Relaxed structures: R-3m NaLuS2(10-14) on Fm-3m NaCl(100)

1 cell of NaLuS2(10-14) on 2 of NaCl(100), with [1-210] along [011]; the film is strained by +1.6% and −0.8% in the plane and +0.1% along its normal. The learned potential PET-MAD placed the film on the substrate, for up to three pairs of terminations. DFT then relaxed up to 6 Å on each side of the interface, with the rest of the substrate held and the rest of the film rigid, and the same atoms of each slab alone.

The interface (14 Cl, 7 Lu, 21 Na and 14 S atoms), relaxed in r2SCAN+rVV10:
56
Lattice="3.9255 0 0 0 7.8509 0 0 0 50.4" pbc="T T F"
Cl 1.966 1.96 7.081
Cl 1.966 5.886 7.081
Na 0.003 3.925 7.187
Na 0.003 7.85 7.187
Cl 0.003 -0.001 9.926
Na 1.974 1.968 9.895
Cl 0.003 3.925 9.926
Na 1.974 5.893 9.895
Na 0 0 12.693
Cl 1.963 1.963 12.693
Na 0 3.926 12.693
Cl 1.963 5.888 12.693
Cl 0 0 15.469
Na 1.963 1.963 15.469
Cl 0 3.926 15.469
Na 1.963 5.888 15.469
Na 0 0 18.244
Cl 1.963 1.963 18.244
Na 0 3.926 18.244
Cl 1.963 5.888 18.244
Cl 3.924 0.023 21.031
Na 1.961 1.974 21.023
Cl 3.924 3.915 21.035
Na 1.961 5.89 21.015
Cl 1.959 5.889 23.742
Na 3.922 3.998 23.847
Na 3.922 7.81 23.807
Cl 1.959 2.005 23.883
S 3.921 0.141 26.539
Na 1.959 5.919 26.582
Lu 1.958 1.886 26.655
S 3.921 3.763 26.653
S 1.958 2.022 29.276
Lu 3.921 3.852 29.336
Na 3.921 7.765 29.344
S 1.958 5.672 29.442
S 3.922 3.857 32.011
Na 1.959 1.78 32.109
Lu 1.959 5.708 32.108
S 3.921 7.557 32.207
S 1.96 5.729 34.779
Na 3.922 3.651 34.877
Lu 3.922 7.579 34.877
S 1.958 1.577 34.975
S 3.922 7.6 37.548
Lu 1.959 1.6 37.646
Na 1.959 5.522 37.646
S 3.921 3.448 37.744
S 1.959 1.622 40.327
Lu 3.921 3.441 40.43
S 1.958 5.312 40.44
Na 3.921 7.409 40.446
Lu 1.959 5.45 43.004
S 3.924 3.573 43.097
Na 1.961 1.396 43.209
S 3.922 7.153 43.329

The strained slab of R-3m NaLuS2(10-14) alone (7 Lu, 7 Na and 14 S atoms), relaxed in r2SCAN+rVV10:
28
Lattice="3.9255 0 0 0 7.8509 0 0 0 30.24" pbc="T T F"
S 3.919 0.166 6.676
Na 1.958 5.917 6.779
S 3.919 3.729 6.898
Lu 1.956 1.869 7
Na 3.918 7.744 9.55
S 1.955 2.003 9.558
Lu 3.918 3.861 9.57
S 1.955 5.67 9.674
S 3.918 3.855 12.253
Na 1.955 1.778 12.351
Lu 1.954 5.706 12.351
S 3.917 7.555 12.449
S 1.955 5.727 15.022
Na 3.917 3.649 15.12
Lu 3.917 7.577 15.12
S 1.954 1.575 15.218
S 3.918 7.598 17.79
Lu 1.954 1.598 17.888
Na 1.955 5.521 17.889
S 3.917 3.446 17.986
S 1.955 1.62 20.569
Lu 3.917 3.439 20.672
S 1.954 5.31 20.683
Na 3.916 7.407 20.689
Lu 1.955 5.447 23.247
S 3.92 3.571 23.339
Na 1.957 1.394 23.451
S 3.918 7.151 23.572
